Relaxed structures from a DFT study of an O vacancy near the interface of Al2O3 on GaN(0001)

They can include metastable forms and reference structures, such as a clean host or a free molecule. Learned potentials proposed many of the starting structures, and made any amorphous part.

A reaction's end (Al52Ga75H5N75O78, charge +1), relaxed in r2SCAN:
285
Lattice="11.4785 0 0 -0.4415 11.47 0 -0.3313 -0.3754 23.6772" pbc="T T T"
N 7.849 5.49 0.039
N 0.784 10.077 0.035
N 8.73 2.451 0.119
N 2.518 3.994 0.057
N 10.942 4.775 0.127
N 6.527 0.165 0.24
N 0.327 1.679 0.194
N 4.739 6.264 0.17
N 6.939 8.546 0.158
N 3.897 9.346 0.181
N 1.67 7.052 0.254
N 10.025 7.83 0.304
N 9.151 10.89 0.295
Ga 5.146 1.475 0.675
Ga 2.151 2.186 0.697
Ga 7.341 3.73 0.683
Ga 4.3 4.455 0.747
Ga 2.535 10.615 0.749
Ga 10.466 2.999 0.782
Ga 1.218 5.227 0.799
Ga 9.565 5.994 0.812
Ga 6.546 6.738 0.786
Ga 3.464 7.56 0.83
Ga 0.329 8.346 0.84
Ga 5.652 9.826 0.839
Ga 10.962 11.331 0.813
Ga 8.287 0.727 0.865
Ga 8.669 9.085 0.898
N 5.173 1.434 2.663
N 2.103 2.193 2.668
N 10.491 2.963 2.728
N 7.384 3.722 2.678
N 4.297 4.482 2.708
N 1.218 5.252 2.741
N 6.52 6.779 2.739
N 2.531 10.611 2.708
N 10.945 11.365 2.749
N 8.276 0.685 2.786
N 9.6 6.007 2.758
N 3.426 7.554 2.76
N 0.342 8.321 2.771
N 8.708 9.085 2.815
N 5.635 9.847 2.768
Ga 3.421 0.928 3.345
Ga 5.628 3.207 3.337
Ga 6.495 0.178 3.376
Ga 0.345 1.69 3.364
Ga 8.714 2.478 3.381
Ga 2.539 3.966 3.362
Ga 10.932 4.741 3.391
Ga 7.829 5.489 3.371
Ga 4.752 6.262 3.365
Ga 1.66 7.032 3.397
Ga 10.045 7.795 3.398
Ga 6.942 8.561 3.418
Ga 3.858 9.347 3.382
Ga 0.786 10.101 3.408
Ga 9.167 10.878 3.409
N 6.506 0.171 5.324
N 3.414 0.924 5.305
N 0.337 1.683 5.321
N 8.726 2.46 5.336
N 5.633 3.213 5.297
N 2.531 3.972 5.322
N 10.931 4.739 5.343
N 7.836 5.505 5.322
N 4.749 6.278 5.317
N 1.653 7.03 5.343
N 10.049 7.797 5.347
N 3.857 9.345 5.33
N 0.773 10.092 5.349
N 6.953 8.578 5.358
N 9.17 10.871 5.354
Ga 4.306 4.487 5.931
Ga 8.274 0.671 5.973
Ga 5.176 1.437 5.953
Ga 2.094 2.189 5.975
Ga 10.496 2.953 5.981
Ga 7.394 3.727 5.964
Ga 1.214 5.249 5.989
Ga 9.599 6.012 5.973
Ga 6.52 6.784 5.96
Ga 3.42 7.554 5.956
Ga 0.333 8.307 5.992
Ga 8.732 9.081 5.985
Ga 5.623 9.861 5.972
Ga 2.534 10.616 5.977
Ga 10.937 11.373 5.992
N -0.09 -0.111 7.945
N 8.276 0.658 7.929
N 5.166 1.439 7.901
N 2.087 2.186 7.939
N 10.504 2.943 7.942
N 7.401 3.728 7.919
N 4.308 4.498 7.877
N 9.596 6.007 7.925
N 6.532 6.804 7.906
N 3.415 7.561 7.905
N 0.336 8.297 7.946
N 8.749 9.079 7.936
N 5.62 9.874 7.923
N 2.522 10.613 7.926
N 1.206 5.249 7.96
Ga 5.622 3.217 8.517
Ga 2.562 3.971 8.533
Ga 4.758 6.29 8.491
Ga 6.963 8.606 8.531
Ga 3.852 9.349 8.545
Ga 6.496 0.196 8.577
Ga 3.417 0.912 8.576
Ga 0.33 1.655 8.612
Ga 8.727 2.44 8.55
Ga 10.896 4.737 8.582
Ga 7.832 5.518 8.568
Ga 1.667 7.043 8.579
Ga 10.053 7.776 8.587
Ga 0.776 10.071 8.608
Ga 9.18 10.869 8.582
N 4.772 6.313 10.414
N 6.463 0.253 10.539
N 3.394 0.9 10.535
N 8.733 2.441 10.493
N 5.619 3.234 10.455
N 2.594 3.968 10.495
N 7.807 5.524 10.538
N 10.055 7.743 10.543
N 6.968 8.658 10.471
N 3.842 9.36 10.488
N 9.202 10.879 10.531
N 0.324 1.62 10.603
N 10.872 4.734 10.564
N 1.691 7.016 10.572
N 0.785 10.008 10.573
Ga 1.219 5.202 11.011
Ga 2.105 2.191 11.127
Ga 10.471 2.918 11.141
Ga 7.387 3.707 11.052
Ga 4.369 4.552 11.061
Ga 6.497 6.856 11.085
Ga 3.483 7.575 11.095
Ga 8.76 9.102 11.087
Ga 5.611 9.921 11.081
Ga 8.269 0.66 11.195
Ga 5.107 1.519 11.201
Ga 0.326 8.227 11.243
Ga 2.522 10.587 11.204
Ga 9.534 6.01 11.28
Ga -0.521 11.262 11.291
H 8.307 0.594 12.729
O 7.325 3.349 12.881
O 4.82 4.805 12.895
O 1.126 5.005 12.859
O 6.571 7.353 12.865
O 3.896 7.493 12.905
O 9.057 8.963 12.924
O 5.293 10.002 12.9
O 4.662 2.024 13.004
O 1.864 2.378 12.96
O 10.441 2.999 13.096
O 0.21 7.849 13.15
O -0.252 10.708 13.097
O 2.535 10.781 13.086
O 9.069 6.131 13.158
Al 0.619 3.493 13.736
Al 8.15 7.653 13.654
Al 5.636 3.354 13.752
Al 5.273 8.403 13.798
Al 8.764 2.924 13.893
Al 4.037 6.038 13.921
Al 0.887 6.398 13.921
Al 10.556 9.215 14.042
Al 4.111 10.885 13.995
Al 3.034 2.335 14.327
Al 1.134 11.097 14.312
O 8.684 1.351 14.758
O 2.455 6.244 14.772
O 6.934 8.614 14.845
O -0.216 5.399 14.93
Al 9.421 5.756 14.941
O 5.582 0.458 14.985
O 4.156 3.653 14.969
O 4.224 9.396 15.014
O 3.144 0.686 15.143
O 5.044 6.821 15.141
O 9.551 7.672 15.139
O 0.485 0.757 15.211
O 6.676 2.98 15.226
O 8.995 4.056 15.177
O 0.699 9.552 15.23
O 9.456 10.3 15.189
O 1.496 3.099 15.253
Al 10.205 0.559 15.367
Al 7.049 1.179 15.57
O 7.575 5.95 15.717
Al 7.973 9.667 15.863
Al 6.499 7.275 16.055
Al 7.463 4.223 16.281
Al 4.526 0.828 16.485
Al 2.662 6.749 16.48
O 7.268 11.088 16.546
Al 0.728 2.089 16.587
O 10.393 1.661 16.748
Al 4.282 3.99 16.704
Al 0.031 5.34 16.699
Al 3.843 9.096 16.681
O 0.886 6.97 16.831
Al 0.764 8.878 16.852
O 9.836 5.897 17.012
Al 9.483 7.639 17.07
O 7.854 8.34 17.098
O 6.158 1.432 17.195
O 3.82 2.368 17.254
O 5.889 4.524 17.346
O 3.149 5.259 17.386
O 10.574 8.965 17.44
O 0.271 3.778 17.474
O 5.448 8.13 17.474
O 3.962 10.726 17.453
H 6.285 8.633 17.667
O 8.51 3.865 17.76
Al 9.512 2.47 17.995
Al 7.155 0.358 18.057
O 1.531 1.399 18.08
O 1.509 9.711 18.336
O 8.518 1.178 18.712
Al 9.053 5.369 18.718
Al 3.302 2.295 18.947
Al 1.544 -0.067 19.102
O 9.617 7.242 19.051
Al 5.885 4.6 19.172
Al 10.217 9.331 19.151
O 5.898 10.808 19.242
Al 0.336 3.521 19.341
Al 5.014 7.653 19.299
Al 4.089 10.652 19.348
O -0.628 11.036 19.26
O 10.579 2.248 19.412
O 2.17 3.655 19.387
Al 2.895 5.315 19.353
O 4.626 5.973 19.394
O 1.61 6.614 19.447
O 3.692 8.811 19.396
O 8.659 10.173 19.416
O 10.687 4.982 19.455
O 3.372 0.561 19.556
Al 1.888 8.417 19.64
Al 9.893 0.546 19.675
O 4.829 3.225 19.66
O 7.51 5.205 19.703
Al -0.256 6.679 19.864
O 6.518 8.159 19.947
Al 7.099 9.768 19.955
O 0.079 8.507 20.068
O 1.584 -0.334 21.086
O 6.733 2.057 21.34
O 0.521 3.634 21.287
O 3.028 5.142 21.294
O 3.968 10.596 21.306
O 9.35 0.659 21.406
O 3.396 2.255 21.53
Al 5.237 2.912 21.549
O 5.787 4.755 21.533
O 2.016 8.61 21.459
O 8.947 3.856 21.576
O 10.754 6.32 21.584
O 4.809 7.623 21.645
Al 3.142 0.434 21.669
Al 7.581 5.126 21.661
O 7.995 6.923 21.729
O 10.009 9.264 21.736
O 7.224 9.792 21.701
Al 2.226 3.628 21.834
Al 0.466 9.58 21.775
Al 8.339 2.138 21.918
Al 10.596 4.508 21.927
Al 6.631 8.082 21.924
Al 4.46 5.866 22
Al 3.631 8.991 22.016
Al 9.6 7.529 22.164
Al 8.777 10.505 22.158
H -0.034 1.285 22.85
H 6.239 -0.24 22.897
H 1.341 6.704 22.911
N 3.079 0.493 23.64
N 5.25 2.854 23.642

A reaction's end (Al52Ga75H5N75O78, charge +1), relaxed in r2SCAN:
285
Lattice="11.4785 0 0 -0.4415 11.47 0 -0.3313 -0.3754 23.6772" pbc="T T T"
N 7.854 5.49 0.041
N 0.786 10.079 0.034
N 8.736 2.45 0.115
N 2.524 3.998 0.058
N 10.948 4.778 0.128
N 6.53 0.165 0.233
N 0.328 1.682 0.191
N 4.742 6.259 0.179
N 6.949 8.55 0.158
N 3.892 9.354 0.194
N 1.675 7.054 0.258
N 10.03 7.832 0.309
N 9.15 10.888 0.281
Ga 5.148 1.474 0.667
Ga 2.15 2.192 0.695
Ga 7.347 3.73 0.678
Ga 2.533 10.62 0.75
Ga 10.469 3.003 0.778
Ga 4.303 4.458 0.75
Ga 1.222 5.231 0.8
Ga 9.569 5.996 0.812
Ga 6.55 6.744 0.783
Ga 3.47 7.562 0.832
Ga 0.333 8.348 0.841
Ga 5.656 9.823 0.835
Ga 10.96 11.332 0.802
Ga 8.291 0.726 0.855
Ga 8.67 9.086 0.895
N 5.174 1.437 2.658
N 2.103 2.198 2.667
N 10.493 2.967 2.726
N 7.385 3.724 2.674
N 4.298 4.483 2.712
N 1.22 5.256 2.743
N 6.522 6.781 2.739
N 2.53 10.616 2.71
N 10.945 11.368 2.741
N 8.278 0.687 2.78
N 9.602 6.009 2.76
N 3.427 7.556 2.764
N 0.344 8.324 2.774
N 8.71 9.088 2.814
N 5.637 9.849 2.768
Ga 3.421 0.932 3.339
Ga 5.63 3.209 3.333
Ga 6.496 0.18 3.368
Ga 0.345 1.692 3.358
Ga 8.716 2.481 3.372
Ga 2.54 3.97 3.362
Ga 10.934 4.744 3.391
Ga 7.83 5.492 3.368
Ga 4.754 6.265 3.364
Ga 1.662 7.036 3.399
Ga 10.046 7.798 3.396
Ga 6.945 8.562 3.413
Ga 3.858 9.351 3.377
Ga 0.785 10.105 3.406
Ga 9.169 10.879 3.402
N 6.507 0.174 5.319
N 3.411 0.929 5.3
N 0.336 1.685 5.317
N 8.727 2.466 5.328
N 5.633 3.219 5.295
N 2.53 3.977 5.324
N 10.931 4.744 5.346
N 7.835 5.509 5.321
N 4.748 6.282 5.319
N 1.652 7.035 5.348
N 10.049 7.801 5.348
N 3.855 9.348 5.329
N 0.771 10.096 5.35
N 9.173 10.872 5.349
N 6.954 8.578 5.356
Ga 5.174 1.442 5.941
Ga 4.306 4.492 5.93
Ga 11.377 -0.092 5.991
Ga 8.28 0.676 5.957
Ga 2.091 2.193 5.971
Ga 10.496 2.956 5.976
Ga 7.394 3.731 5.96
Ga 1.213 5.254 5.989
Ga 9.596 6.017 5.97
Ga 6.518 6.787 5.961
Ga 3.421 7.558 5.955
Ga 0.331 8.312 5.992
Ga 8.731 9.085 5.981
Ga 5.623 9.861 5.961
Ga 2.532 10.621 5.97
N -0.092 -0.104 7.949
N 8.289 0.665 7.909
N 5.162 1.446 7.887
N 2.082 2.191 7.935
N 10.505 2.945 7.939
N 7.4 3.733 7.916
N 4.305 4.505 7.88
N 9.587 6.015 7.924
N 6.526 6.806 7.912
N 3.414 7.564 7.91
N 8.744 9.083 7.936
N 5.62 9.873 7.912
N 2.517 10.619 7.921
N 1.203 5.255 7.966
N 0.331 8.302 7.951
Ga 6.507 0.204 8.528
Ga 8.727 2.444 8.543
Ga 5.622 3.222 8.51
Ga 2.558 3.971 8.531
Ga 4.755 6.293 8.5
Ga 6.96 8.607 8.53
Ga 3.848 9.358 8.533
Ga 3.413 0.92 8.567
Ga 0.331 1.66 8.619
Ga 10.886 4.741 8.571
Ga 7.827 5.522 8.573
Ga 1.666 7.05 8.579
Ga 10.045 7.781 8.59
Ga 0.772 10.078 8.607
Ga 9.178 10.872 8.581
N 5.616 3.236 10.45
N 4.764 6.314 10.436
N 6.492 0.263 10.467
N 3.397 0.912 10.524
N 8.731 2.447 10.485
N 2.588 3.969 10.496
N 10.854 4.74 10.544
N 7.793 5.531 10.549
N 10.042 7.75 10.548
N 6.956 8.659 10.479
N 3.837 9.377 10.48
N 9.198 10.875 10.534
N 0.327 1.626 10.623
N 1.692 7.027 10.583
N 0.779 10.017 10.574
Ga 1.204 5.204 10.981
Ga 5.611 9.961 11.021
Ga 5.143 1.492 11.149
Ga 10.463 2.927 11.139
Ga 7.383 3.707 11.059
Ga 4.363 4.543 11.058
Ga 6.491 6.865 11.102
Ga 3.485 7.597 11.092
Ga 8.746 9.104 11.107
Ga 8.27 0.666 11.184
Ga 2.113 2.195 11.153
Ga 0.315 8.238 11.237
Ga 2.512 10.607 11.198
Ga 9.525 6.015 11.285
Ga -0.532 11.263 11.297
H 8.283 0.597 12.718
O 1.025 4.998 12.808
O 5.307 10.187 12.84
O 7.314 3.329 12.88
O 4.802 4.736 12.919
O 6.527 7.372 12.906
O 3.983 7.58 12.91
O 8.991 8.947 12.948
O 4.827 1.777 12.988
O 1.883 2.426 12.995
O 10.412 2.996 13.097
O 0.175 7.853 13.135
O -0.298 10.687 13.108
O 2.501 10.831 13.073
O 9.047 6.12 13.163
Al 0.565 3.524 13.734
Al 8.113 7.621 13.711
Al 5.306 8.626 13.704
Al 5.624 3.234 13.755
Al 8.74 2.925 13.909
Al 4.116 6.087 13.853
Al 0.857 6.394 13.869
Al 4.104 11.15 13.926
Al 10.502 9.193 14.053
Al 1.106 11.053 14.304
Al 2.878 2.348 14.481
O 2.467 6.198 14.59
O 8.691 1.349 14.771
O -0.197 5.384 14.919
Al 9.446 5.758 14.944
O 6.833 8.616 14.895
O 4.233 9.498 14.932
O 4.167 3.495 14.989
O 5.617 0.476 15.086
O 9.547 7.66 15.12
O 0.484 0.733 15.227
O 3.169 0.697 15.152
O 6.699 2.988 15.237
O 8.983 4.08 15.176
O 0.702 9.518 15.22
O 9.413 10.274 15.227
O 1.411 3.114 15.284
Al 10.195 0.534 15.385
O 4.789 6.63 15.42
Al 7.087 1.202 15.637
O 7.515 5.995 15.714
Al 7.916 9.657 15.934
Al 6.413 7.308 16.184
Al 7.467 4.259 16.287
Al 2.91 6.59 16.256
Al 4.564 0.893 16.532
Al 0.685 2.083 16.633
Al 4.182 9.292 16.632
O 7.27 11.112 16.602
Al 4.351 3.961 16.708
Al 0.114 5.363 16.689
O 1.085 6.948 16.725
H 2.913 8.232 16.728
O 10.373 1.657 16.76
Al 0.786 8.825 16.828
O 9.904 5.912 16.997
Al 9.468 7.628 17.054
O 7.862 8.308 17.108
O 6.199 1.495 17.258
O 3.825 2.376 17.306
O 5.925 4.513 17.377
O 3.193 5.221 17.353
O 5.311 8.132 17.393
O 10.614 8.895 17.431
O 0.282 3.794 17.492
O 4.013 10.805 17.49
O 8.543 3.894 17.755
Al 9.515 2.484 18.021
Al 7.158 0.381 18.12
O 1.526 1.38 18.07
O 1.537 9.671 18.293
Al 9.076 5.379 18.733
O 8.533 1.196 18.753
Al 3.341 2.312 19.012
Al 1.563 -0.089 19.074
O 9.626 7.228 19.064
Al 5.053 7.692 19.104
Al 10.235 9.311 19.131
Al 5.895 4.631 19.207
O -0.61 11.016 19.226
Al 2.913 5.33 19.349
O 5.917 10.808 19.286
O 10.61 2.243 19.415
Al 0.352 3.53 19.355
O 2.186 3.667 19.39
O 4.632 6.01 19.371
O 1.612 6.615 19.421
O 3.705 8.813 19.404
O 8.68 10.156 19.387
Al 4.116 10.648 19.403
O 10.696 4.98 19.483
O 3.379 0.555 19.564
Al 1.909 8.414 19.644
Al 9.921 0.534 19.673
O 4.847 3.243 19.684
O 7.534 5.203 19.714
Al -0.245 6.68 19.878
Al 7.119 9.691 19.891
O 6.491 8.105 19.95
O 0.095 8.507 20.064
O 1.144 11.123 21.073
O 6.744 2.064 21.344
O 0.535 3.638 21.294
O 3.041 5.154 21.291
O 3.965 10.598 21.328
O 9.37 0.65 21.403
O 3.394 2.258 21.511
O 5.796 4.772 21.526
O 2.023 8.601 21.465
Al 5.252 2.923 21.563
O 8.96 3.853 21.58
O 10.77 6.328 21.597
Al 3.133 0.431 21.67
Al 7.594 5.13 21.664
O 8.004 6.921 21.736
O 4.815 7.633 21.726
O 10.021 9.26 21.735
O 7.242 9.763 21.654
Al 2.238 3.642 21.837
Al 0.47 9.572 21.772
Al 8.354 2.132 21.911
Al 10.605 4.513 21.926
Al 6.62 8.072 21.908
Al 4.468 5.888 22.004
Al 3.639 8.981 22.025
Al 8.771 10.491 22.14
Al 9.603 7.531 22.169
H -0.035 1.29 22.847
H 6.24 -0.244 22.89
H 1.346 6.708 22.915
N 3.076 0.499 23.638
N 5.252 2.856 23.638

A reaction's end (Al52Ga75H5N75O78, charge +1), relaxed in r2SCAN:
285
Lattice="11.4785 0 0 -0.4415 11.47 0 -0.3313 -0.3754 23.6772" pbc="T T T"
N 7.858 5.493 0.041
N 0.788 10.086 0.034
N 8.74 2.452 0.113
N 2.524 3.996 0.061
N 10.951 4.782 0.123
N 6.536 0.165 0.236
N 0.332 1.684 0.193
N 4.746 6.259 0.181
N 6.954 8.552 0.155
N 3.9 9.359 0.22
N 1.681 7.056 0.259
N 10.037 7.836 0.294
N 9.156 10.884 0.266
Ga 5.159 1.478 0.684
Ga 2.152 2.194 0.707
Ga 7.352 3.733 0.683
Ga 10.472 3.007 0.778
Ga 4.306 4.458 0.754
Ga 1.225 5.233 0.802
Ga 9.573 6 0.809
Ga 6.553 6.745 0.785
Ga 3.476 7.56 0.84
Ga 0.337 8.35 0.84
Ga 5.668 9.825 0.848
Ga 2.535 10.621 0.767
Ga 10.959 11.336 0.804
Ga 8.3 0.726 0.853
Ga 8.677 9.085 0.892
N 5.179 1.436 2.667
N 2.106 2.196 2.673
N 10.495 2.967 2.725
N 7.389 3.723 2.676
N 4.3 4.481 2.714
N 1.222 5.255 2.742
N 6.525 6.782 2.739
N 2.531 10.616 2.719
N 10.945 11.369 2.742
N 8.283 0.686 2.776
N 9.606 6.01 2.755
N 3.431 7.555 2.769
N 0.347 8.324 2.77
N 8.715 9.088 2.81
N 5.643 9.85 2.776
Ga 5.634 3.209 3.34
Ga 6.503 0.181 3.377
Ga 3.425 0.932 3.351
Ga 0.346 1.692 3.364
Ga 8.719 2.478 3.377
Ga 2.542 3.97 3.367
Ga 10.936 4.744 3.391
Ga 7.834 5.491 3.369
Ga 4.757 6.263 3.368
Ga 1.664 7.035 3.4
Ga 10.05 7.798 3.396
Ga 6.95 8.562 3.418
Ga 3.863 9.35 3.384
Ga 0.785 10.105 3.41
Ga 9.171 10.879 3.407
N 6.508 0.173 5.324
N 3.415 0.927 5.308
N 0.337 1.684 5.32
N 8.727 2.46 5.332
N 5.635 3.214 5.299
N 2.531 3.974 5.324
N 10.932 4.74 5.343
N 7.838 5.505 5.319
N 4.751 6.278 5.319
N 1.653 7.032 5.345
N 10.05 7.798 5.345
N 3.858 9.347 5.331
N 0.772 10.095 5.349
N 6.955 8.578 5.357
N 9.171 10.873 5.352
Ga 4.307 4.488 5.933
Ga 11.378 -0.095 5.993
Ga 8.276 0.673 5.974
Ga 5.177 1.438 5.955
Ga 2.094 2.191 5.977
Ga 10.496 2.954 5.981
Ga 7.395 3.727 5.964
Ga 1.214 5.25 5.99
Ga 9.6 6.013 5.972
Ga 6.522 6.784 5.959
Ga 3.422 7.556 5.956
Ga 0.333 8.309 5.992
Ga 8.734 9.082 5.982
Ga 5.625 9.863 5.97
Ga 2.533 10.618 5.977
N -0.092 -0.11 7.946
N 8.275 0.66 7.928
N 5.164 1.44 7.902
N 2.084 2.186 7.939
N 10.5 2.943 7.942
N 7.398 3.727 7.918
N 4.306 4.497 7.878
N 9.593 6.008 7.923
N 6.531 6.803 7.904
N 3.414 7.56 7.904
N 0.334 8.298 7.945
N 8.749 9.08 7.932
N 5.619 9.876 7.919
N 2.519 10.614 7.924
N 1.203 5.248 7.961
Ga 5.62 3.218 8.52
Ga 2.559 3.97 8.535
Ga 4.757 6.289 8.489
Ga 6.962 8.607 8.524
Ga 3.85 9.35 8.541
Ga 6.495 0.197 8.575
Ga 3.414 0.914 8.576
Ga 0.327 1.656 8.614
Ga 8.723 2.441 8.553
Ga 10.892 4.737 8.582
Ga 7.83 5.516 8.568
Ga 1.665 7.042 8.576
Ga 10.05 7.776 8.585
Ga 0.774 10.071 8.608
Ga 9.178 10.87 8.582
N 4.769 6.309 10.413
N 6.46 0.253 10.534
N 3.389 0.901 10.534
N 8.724 2.442 10.497
N 5.613 3.233 10.458
N 2.589 3.966 10.497
N 7.8 5.52 10.536
N 10.049 7.743 10.539
N 6.967 8.658 10.46
N 3.838 9.362 10.482
N 9.197 10.879 10.529
N 0.317 1.622 10.606
N 10.863 4.734 10.563
N 1.686 7.012 10.566
N 0.781 10.008 10.573
Ga 1.211 5.2 11.007
Ga 2.1 2.189 11.133
Ga 10.462 2.919 11.143
Ga 7.378 3.706 11.063
Ga 4.363 4.55 11.065
Ga 6.495 6.858 11.075
Ga 3.478 7.576 11.084
Ga 8.755 9.101 11.085
Ga 5.61 9.918 11.07
Ga 8.263 0.658 11.196
Ga 5.103 1.516 11.201
Ga 0.323 8.223 11.238
Ga 2.517 10.589 11.201
Ga 9.525 6.013 11.278
Ga -0.528 11.262 11.288
H 8.304 0.592 12.73
O 6.57 7.364 12.85
O 7.307 3.343 12.894
O 4.799 4.788 12.905
O 1.106 4.989 12.851
O 3.889 7.5 12.887
O 9.051 8.963 12.92
O 5.307 9.999 12.888
O 4.663 2 13.008
O 1.848 2.37 12.969
O 10.42 2.995 13.1
O 0.204 7.833 13.136
O -0.265 10.71 13.094
O 2.532 10.796 13.085
O 9.042 6.137 13.152
Al 0.595 3.488 13.738
Al 8.128 7.668 13.663
Al 5.618 3.339 13.767
Al 5.288 8.389 13.794
Al 8.747 2.92 13.903
Al 4.044 6.056 13.906
Al 0.872 6.38 13.91
Al 10.541 9.21 14.035
Al 4.122 10.873 13.968
Al 3.003 2.331 14.347
Al 1.119 11.101 14.305
O 8.661 1.35 14.764
O 2.451 6.219 14.753
O 6.945 8.629 14.85
O -0.241 5.375 14.918
Al 9.395 5.762 14.92
O 5.547 0.446 15.005
O 4.146 3.615 14.987
O 4.224 9.39 14.977
O 5.066 6.842 15.097
O 9.596 7.66 15.119
O 0.459 0.741 15.226
O 3.097 0.69 15.171
O 8.969 4.069 15.177
O 0.689 9.534 15.189
O 9.441 10.283 15.208
O 6.659 2.975 15.258
O 1.464 3.094 15.262
Al 10.174 0.544 15.381
Al 7.019 1.175 15.588
O 7.562 5.987 15.747
Al 7.946 9.677 15.903
Al 6.489 7.348 16.144
Al 7.451 4.252 16.291
Al 4.471 0.809 16.49
Al 2.646 6.697 16.464
Al 0.702 2.074 16.596
Al 3.956 8.985 16.626
O 7.274 11.127 16.551
Al 4.29 3.967 16.716
Al -0.006 5.301 16.686
O 10.368 1.646 16.764
O 0.878 6.902 16.812
Al 0.801 8.782 16.757
O 9.835 5.918 17.047
Al 9.51 7.664 17.013
O 7.906 8.349 17.105
O 6.087 1.376 17.225
O 3.79 2.358 17.28
O 5.887 4.51 17.366
O 3.163 5.245 17.39
O 5.332 8.06 17.374
O 10.663 8.93 17.447
O 0.243 3.758 17.481
O 3.819 10.653 17.461
O 8.515 3.88 17.764
H 2.429 10.193 17.863
Al 9.502 2.479 18.009
Al 7.146 0.352 18.073
O 1.488 1.42 18.121
O 1.564 9.84 18.289
O 8.492 1.197 18.727
Al 9.061 5.388 18.723
Al 3.346 2.315 18.993
O 9.661 7.292 19.11
Al 5.058 7.665 19.072
Al 1.487 0.041 19.218
Al 5.892 4.63 19.19
Al 10.213 9.279 19.153
O 5.898 10.774 19.233
Al 0.339 3.508 19.343
O -0.636 11.008 19.296
O 10.572 2.237 19.424
O 2.18 3.658 19.396
Al 2.928 5.307 19.364
O 4.635 5.999 19.406
O 3.699 8.804 19.413
O 8.658 10.163 19.355
Al 4.124 10.643 19.432
O 10.698 4.99 19.463
O 1.639 6.601 19.457
O 3.384 0.558 19.562
Al 9.868 0.524 19.661
O 4.84 3.246 19.677
O 7.526 5.217 19.708
Al 1.958 8.361 19.718
Al -0.226 6.684 19.864
O 6.475 8.092 19.95
Al 7.109 9.672 19.865
O 0.172 8.543 20.02
O 1.589 -0.297 21.113
O 6.739 2.065 21.342
O 0.529 3.627 21.289
O 3.043 5.143 21.303
O 3.972 10.602 21.338
O 9.344 0.646 21.394
O 3.404 2.259 21.527
O 5.799 4.766 21.536
O 2.037 8.623 21.505
Al 5.253 2.929 21.57
O 8.96 3.86 21.576
O 10.793 6.335 21.587
O 7.244 9.757 21.631
Al 3.158 0.448 21.714
Al 7.593 5.13 21.665
O 8.008 6.92 21.732
O 4.813 7.638 21.743
O 10.034 9.256 21.687
Al 2.233 3.636 21.841
Al 0.476 9.593 21.782
Al 8.35 2.136 21.91
Al 10.609 4.515 21.922
Al 6.621 8.069 21.905
Al 4.472 5.886 22.004
Al 3.66 8.989 22.064
Al 8.77 10.486 22.126
Al 9.61 7.526 22.153
H -0.028 1.294 22.849
H 6.244 -0.241 22.893
H 1.352 6.706 22.917
N 5.257 2.856 23.645
N 3.086 0.5 23.658
